Relaxed point defects in AgNa3Y4S2Se6 (R-3m)

Each is one defect in a periodic cell, named by the atoms that it adds and removes. Nearby atoms may have rearranged, and its site needn't be the most stable one. Unless it was free, the lattice is the bulk crystal's, which may come from another functional.

Y in place of one Se atom (Ag4Na12S8Se23Y17, charge -3), relaxed in r2SCAN:
64
Lattice="-8.1806 -4.7231 6.7785 0 9.4462 6.7785 -8.1806 4.7231 -6.7785" pbc="T T T"
Ag -8.16 4.776 -6.652
Se -6.133 3.602 -5.002
Se -8.178 7.076 -4.958
Y -4.153 2.384 -3.389
Y -6.202 5.91 -3.381
Y -7.793 9.242 -2.806
S -8.348 4.622 -1.99
Se -4.177 4.817 -1.664
Y -5.264 7.719 -0.371
Na -8.531 6.787 -0.162
Na -6.293 3.533 -0.077
Ag -8.252 0.04 0.012
Na -12.28 0.092 -0.025
Na -10.343 3.489 -0.008
Ag -12.257 7.069 0.095
Se -6.374 5.937 1.625
Se -6.178 -1.16 1.716
Se -10.279 -1.124 1.756
Se -8.266 2.378 1.762
S -4.135 2.359 1.809
Se -14.284 5.913 1.807
Se -10.285 5.871 1.784
S -8.205 9.452 1.799
S -12.299 2.37 1.902
Y -4.018 4.838 3.067
Y -4.134 -2.331 3.345
Y -6.191 1.228 3.327
Y -2.092 1.197 3.338
Y -10.256 8.286 3.274
Y -6.178 8.296 3.292
Y -8.211 11.811 3.289
Y -10.337 1.231 3.402
Y -12.328 4.762 3.43
Y -8.225 4.764 3.4
S -4.12 7.087 4.646
S -8.227 0.019 4.807
S -12.25 7.27 4.804
Se -6.09 3.604 4.877
Se -10.269 10.644 4.928
Se -4.169 0.02 4.963
Se -2.181 3.514 5
Se -8.219 7.159 4.989
Se -6.222 10.62 4.98
Se -10.349 3.55 5.091
Na -14.206 6.327 6.619
Na -10.183 -1.277 6.744
Na -8.025 2.379 6.749
Na -6.165 5.929 6.674
Na -2.116 5.941 6.655
Na -10.287 6.019 6.711
Na -4.127 9.455 6.669
Na -6.172 -1.158 6.818
Ag -11.133 1.842 7.246
Se -12.423 4.912 8.414
Se -4.142 4.782 8.469
Se -2.119 8.275 8.456
S -8.19 4.755 8.598
Se -9.568 0.819 8.893
Y -10.295 3.444 9.868
Y -6.169 3.561 10.14
Y -8.248 7.098 10.116
Se -10.258 5.835 11.667
Se -6.182 5.958 11.746
Se -8.217 2.5 11.812

Y in place of one Se atom (Ag4Na12S8Se23Y17, charge +2, atomic moments summing to 0.6 μB), relaxed in r2SCAN:
64
Lattice="-8.1806 -4.7231 6.7785 0 9.4462 6.7785 -8.1806 4.7231 -6.7785" pbc="T T T"
Se -6.199 3.591 -5.034
Y -8.253 2.41 -3.4
Y -4.174 2.418 -3.42
Y -6.225 5.961 -3.448
S -8.209 4.781 -1.938
Ag -8.252 0.047 -0.061
Na -10.27 3.608 -0.07
Na -6.247 3.561 -0.047
Na -8.284 7.121 -0.024
Y -4.261 7.187 -0.04
Na -6.215 10.7 -0.027
Na -2.313 3.124 0.174
Se -10.308 -1.172 1.717
Se -8.227 2.43 1.713
Se -6.162 5.967 1.715
Se -4.158 9.44 1.708
Se -6.212 -1.132 1.769
Se -2.107 -1.116 1.772
Se -0.072 2.434 1.799
Se -10.292 5.924 1.754
Se -2.161 5.96 1.812
S -12.37 2.421 1.884
S -8.243 9.48 1.934
S -4.163 2.413 1.974
Y -10.3 1.229 3.152
Y -12.369 4.768 3.331
Y -4.156 -2.322 3.395
Y -6.176 1.243 3.35
Y -2.099 1.208 3.43
Y -8.262 4.762 3.36
Y -0.059 4.767 3.428
Y -10.304 8.307 3.376
Y -6.244 8.332 3.424
Y -4.172 4.741 3.469
Y -2.104 8.321 3.464
S -8.2 0.009 4.724
S -12.334 7.077 4.838
S -4.17 7.129 4.825
Se -6.226 -3.487 5.021
Se -12.359 0.064 4.999
Se -4.177 0.055 5.018
Se -10.324 3.578 5.009
Se -6.21 3.602 5.002
Se -2.089 3.594 5.037
Se -8.244 7.096 4.998
Se -0.068 7.097 5.032
Se -10.278 10.656 5.016
Se -6.177 10.672 5
Se -2.139 10.655 4.99
Ag -9.892 0.974 6.11
Na -10.299 5.992 6.733
Na -12.352 9.45 6.712
Ag -8.215 -4.653 6.761
Na -6.22 -1.13 6.761
Ag -4.14 2.379 6.779
Na -2.116 5.945 6.826
Na -6.145 5.995 6.772
Na -4.168 9.398 6.762
Na -7.968 2.797 6.958
Se -4.176 4.748 8.546
Se -6.234 1.221 8.579
S -8.26 4.759 8.752
Y -8.249 7.09 10.122
Y -6.18 3.586 10.214

Y in place of one Se atom (Ag4Na12S8Se23Y17, charge +4, atomic moments summing to 0.3 μB), loosely relaxed in r2SCAN:
64
Lattice="-8.1806 -4.7231 6.7785 0 9.4462 6.7785 -8.1806 4.7231 -6.7785" pbc="T T T"
Y -6.298 5.839 -3.524
S -8.178 4.729 -2.064
Na -10.111 3.623 -0.234
Na -6.101 3.483 -0.073
Na -8.211 7.145 -0.099
Na -6.215 10.622 -0.089
Ag -0.031 -0.003 0.016
Ag -12.29 7.101 0.045
Se -6.177 5.905 1.534
Se -8.195 2.386 1.624
Se -10.222 5.878 1.639
S -4.083 2.353 1.815
S -8.191 9.449 1.822
Ag -4.076 7.079 2.384
Y -10.058 1.092 3.243
Y -6.123 1.146 3.244
Y -2.051 1.133 3.241
Y -8.171 4.723 3.247
Y -12.289 4.896 3.246
Y -10.258 8.289 3.257
Y -8.23 11.814 3.252
Y -4.069 4.454 3.478
Y -6.36 8.396 3.478
S -8.174 -0.001 4.71
S -12.271 7.071 4.727
Se -12.272 0.079 4.837
S -14.222 3.486 4.754
Se -10.283 3.51 4.837
S -4.084 7.08 4.839
Se -4.09 0.015 4.898
Se -6.201 3.501 4.917
Se -1.96 3.487 4.931
Se -8.25 7.036 4.922
Se -10.218 10.621 4.915
Se -6.135 10.715 4.925
Y -12.359 2.432 6.327
Na -6.244 -1.122 6.53
Na -12.276 9.305 6.547
Na -10.227 -1.221 6.684
Na -8.148 2.408 6.694
Na -10.137 5.914 6.71
Na -6.137 5.901 6.671
Na -2.044 5.896 6.67
Ag -8.227 9.479 6.724
Na -4.088 9.451 6.663
Se -12.289 4.761 8.303
Se -8.163 -2.339 8.4
Se -10.17 1.15 8.356
Se -6.149 1.153 8.408
Se -4.087 4.732 8.405
Se -14.295 8.276 8.421
Se -10.249 8.269 8.414
Se -6.136 8.267 8.396
Se -2.051 8.257 8.4
S -8.163 4.721 8.599
Y -6.094 3.565 10.028
Y -12.271 7.076 10.038
Y -8.133 7.087 10.023
Y -8.148 -0.029 10.059
Y -4.092 7.089 10.063
Y -9.978 3.659 10.261
Se -8.092 2.305 11.709
Se -6.141 5.896 11.681
Se -10.222 5.987 11.694

Y in place of one Na atom (Ag4Na11S8Se24Y17, charge +2), loosely relaxed in r2SCAN:
64
Lattice="-8.1806 -4.7231 6.7785 0 9.4462 6.7785 -8.1806 4.7231 -6.7785" pbc="T T T"
Se -10.22 3.516 -5.007
Se -8.164 7.079 -5.028
Y -6.158 5.907 -3.363
Y -4.089 2.349 -3.345
S -8.179 4.702 -1.971
Y -12.268 0 -0.002
Ag -7.875 0.027 0.029
Ag -0.3 0.004 0.019
Na -10.172 3.631 -0.035
Na -6.116 3.556 0.018
Na -2.07 3.557 0.022
Na -8.181 7.085 -0.002
Na -6.196 10.544 0.032
Ag -4.094 7.021 0.218
Se -14.272 -1.169 1.71
Se -10.267 -1.171 1.713
Se -6.142 -1.207 1.775
S -12.269 2.229 1.804
Se -8.199 2.357 1.753
Se -14.278 5.915 1.789
Se -10.264 5.915 1.791
Se -6.156 5.907 1.767
Se -2.024 5.908 1.77
Se -12.271 9.434 1.776
Se -4.089 9.463 1.782
S -4.091 2.363 1.927
S -8.183 9.467 1.962
Y -10.203 1.182 3.418
Y -6.132 1.202 3.372
Y -2.048 1.2 3.37
Y -16.346 4.725 3.389
Y -12.272 4.725 3.389
Y -8.189 4.727 3.39
Y -4.093 4.723 3.386
Y -6.129 8.248 3.4
Y -10.204 8.269 3.36
Y -2.05 8.252 3.403
Y -8.18 11.808 3.385
S -8.181 -0.021 4.811
S -4.089 7.083 4.845
Se -12.271 0.013 4.998
Se -4.09 -0.013 4.989
Se -14.275 3.534 4.989
Se -10.263 3.536 4.987
Se -6.154 3.541 5.01
Se -2.024 3.542 5.005
Se -8.195 7.099 5.02
S -12.269 7.216 4.974
Se -6.145 10.652 5.005
Se -14.275 10.619 5.067
Se -10.263 10.619 5.068
Ag -4.085 2.414 6.546
Na -6.197 -1.09 6.741
Na -8.181 2.362 6.778
Na -10.155 5.822 6.812
Na -6.112 5.894 6.754
Na -2.072 5.894 6.751
Na -4.09 9.445 6.776
S -8.177 4.742 8.743
Y -6.155 3.543 10.139
Y -4.088 7.092 10.125
Y -8.181 7.083 10.167
Se -8.164 2.372 11.8
Se -10.213 5.93 11.787

Y in place of one Na atom (Ag4Na11S8Se24Y17, charge +1, atomic moments summing to 0.6 μB), loosely relaxed in r2SCAN:
64
Lattice="-8.1806 -4.7231 6.7785 0 9.4462 6.7785 -8.1806 4.7231 -6.7785" pbc="T T T"
Se -10.242 3.522 -5.001
Se -8.176 7.09 -5.019
Y -12.27 2.349 -3.371
Y -8.178 2.362 -3.392
Y -6.161 5.892 -3.379
S -8.179 4.708 -1.959
Y -12.27 0 0
Ag -7.838 0.032 0.028
Na -4.089 0 -0.001
Ag -0.34 0.014 0.02
Na -6.116 3.544 -0.001
Na -2.065 3.542 0.002
Na -10.166 3.614 -0.027
Na -8.18 7.085 0
Na -6.194 10.556 0.023
Ag -4.095 7.026 0.225
Se -14.311 -1.157 1.689
Se -10.23 -1.16 1.696
Se -6.119 -1.203 1.776
S -12.273 2.25 1.807
Se -8.183 2.368 1.759
Se -14.278 5.918 1.793
Se -10.264 5.919 1.789
Se -6.153 5.903 1.768
Se -2.028 5.905 1.765
Se -12.27 9.434 1.79
Se -4.089 9.457 1.759
S -4.092 2.371 1.933
S -8.183 9.465 1.95
Y -8.177 -2.361 3.388
Y -12.275 -2.346 3.371
Y -10.2 1.173 3.399
Y -6.127 1.172 3.37
Y -2.053 1.176 3.37
Y -16.349 4.731 3.389
Y -12.267 4.726 3.389
Y -8.197 4.731 3.39
Y -4.087 4.725 3.387
Y -10.194 8.273 3.374
Y -6.132 8.271 3.403
Y -2.049 8.268 3.405
S -8.185 -0.014 4.819
S -4.091 7.079 4.84
Se -12.269 0.014 4.989
Se -4.089 -0.009 5.02
Se -14.278 3.529 4.982
Se -10.26 3.528 4.984
Se -6.153 3.542 5.006
Se -2.024 3.542 5.007
Se -8.182 7.087 5.02
S -12.269 7.201 4.967
Se -6.119 10.644 5
Se -14.31 10.604 5.084
Se -10.229 10.602 5.084
Ag -4.085 2.414 6.539
Na -6.204 -1.103 6.746
Na -8.179 2.362 6.779
Na -10.159 5.83 6.804
Na -6.114 5.905 6.772
Na -2.067 5.906 6.77
S -8.178 4.74 8.732
Y -6.164 3.552 10.155
Se -8.175 2.364 11.8
Se -10.239 5.923 11.777

Y in place of one Ag atom (Ag7Na24S16Se48Y33, charge +2), relaxed in r2SCAN:
128
Lattice="-8.1806 -14.1692 0 -16.3612 0 0 -8.1806 -4.7231 -13.5571" pbc="T T T"
Na -26.584 -15.349 -13.554
Na -22.507 -15.347 -13.555
Na -18.449 -15.301 -13.551
Na -24.543 -11.817 -13.555
Se -16.363 -16.59 -11.834
Se -24.544 -16.532 -11.793
Se -26.589 -12.99 -11.793
Se -22.5 -12.99 -11.793
Se -18.403 -12.993 -11.793
Se -14.325 -12.995 -11.792
Se -20.454 -9.441 -11.795
Se -12.272 -9.439 -11.793
Se -22.549 -5.876 -11.833
Se -18.415 -5.908 -11.792
Se -14.312 -5.908 -11.792
Se -10.178 -5.877 -11.834
S -28.649 -16.541 -11.603
S -20.439 -16.541 -11.604
S -24.543 -9.43 -11.605
S -16.363 -9.447 -11.617
Y -24.545 -14.171 -10.16
Y -20.461 -14.162 -10.169
Y -12.267 -14.162 -10.167
Y -16.364 -14.131 -10.159
Y -22.495 -10.638 -10.17
Y -18.408 -10.627 -10.178
Y -14.318 -10.628 -10.177
Y -10.232 -10.637 -10.169
Y -20.419 -7.106 -10.16
Y -16.364 -7.087 -10.176
Y -12.308 -7.105 -10.159
Y -18.398 -3.542 -10.166
Y -14.33 -3.542 -10.167
Y -8.183 -7.127 -10.094
Y -10.263 -3.523 -10.093
Y -6.103 -3.523 -10.093
S -20.449 -11.805 -8.723
S -12.278 -11.806 -8.722
S -16.364 -4.731 -8.721
S -8.184 -4.725 -8.718
Se -26.599 -15.357 -8.536
Se -22.49 -15.357 -8.538
Se -18.394 -15.338 -8.545
Se -14.336 -15.338 -8.544
Se -24.544 -11.796 -8.538
Se -16.364 -11.804 -8.547
Se -22.48 -8.26 -8.546
Se -18.406 -8.269 -8.546
Se -14.322 -8.27 -8.546
Se -10.248 -8.259 -8.545
Se -20.451 -4.745 -8.544
Se -12.277 -4.745 -8.544
Na -22.49 -12.983 -6.801
Na -18.404 -12.976 -6.779
Na -14.327 -12.976 -6.777
Na -10.232 -12.983 -6.794
Na -20.442 -9.449 -6.779
Ag -16.363 -9.448 -6.779
Na -12.287 -9.445 -6.776
Ag -8.183 -9.448 -6.778
Na -18.404 -5.922 -6.774
Na -14.324 -5.921 -6.776
Na -10.236 -5.911 -6.753
Na -6.134 -5.911 -6.756
Na -16.361 -2.368 -6.792
Ag -12.273 -2.363 -6.778
Na -8.186 -2.357 -6.758
Ag -4.093 -2.363 -6.779
Se -20.45 -14.151 -5.011
Se -12.277 -14.15 -5.01
Se -22.479 -10.636 -5.01
Se -18.405 -10.625 -5.009
Se -14.321 -10.626 -5.009
Se -10.248 -10.635 -5.008
Se -16.364 -7.092 -5.009
Se -8.183 -7.099 -5.016
Se -18.392 -3.557 -5.01
Se -14.333 -3.558 -5.009
Se -10.238 -3.538 -5.016
Se -6.128 -3.538 -5.017
S -24.543 -14.17 -4.836
S -16.364 -14.164 -4.833
S -20.449 -7.089 -4.831
S -12.278 -7.089 -4.831
Y -26.625 -15.372 -3.462
Y -22.464 -15.372 -3.462
Y -24.544 -11.767 -3.46
Y -20.42 -11.79 -3.397
Y -16.363 -11.808 -3.379
Y -12.309 -11.789 -3.395
Y -18.409 -8.267 -3.377
Y -14.32 -8.268 -3.378
Y -10.233 -8.257 -3.384
Y -6.134 -8.258 -3.385
Y -16.363 -4.764 -3.396
Y -12.266 -4.733 -3.385
Y -8.183 -4.724 -3.394
Y -4.099 -4.732 -3.386
Y -10.217 -1.184 -3.387
Y -6.149 -1.184 -3.387
S -12.288 -2.353 -1.951
S -4.078 -2.354 -1.951
S -8.184 -9.465 -1.949
S -16.364 -9.448 -1.937
Se -18.416 -12.987 -1.763
Se -14.312 -12.987 -1.763
Se -20.455 -9.456 -1.762
Se -12.274 -9.454 -1.76
Se -18.402 -5.901 -1.763
Se -14.325 -5.902 -1.762
Se -10.227 -5.905 -1.761
Se -6.139 -5.905 -1.761
Se -8.183 -2.363 -1.761
Se -22.549 -13.018 -1.721
Se -10.179 -13.019 -1.722
Se -16.364 -2.305 -1.722
Na -6.107 -10.575 0.001
Ag -12.274 -7.086 0.001
Na -8.182 -7.078 0
Ag -4.092 -7.086 0.001
Na -14.286 -3.596 0
Na -2.077 -3.596 0
Na -10.22 -3.547 0
Na -6.143 -3.546 0
Na -12.211 -0.002 0.001
Ag -8.183 -0.001 0.001
Na -4.154 0.001 0.001
Y -0.002 -0.001 0.001
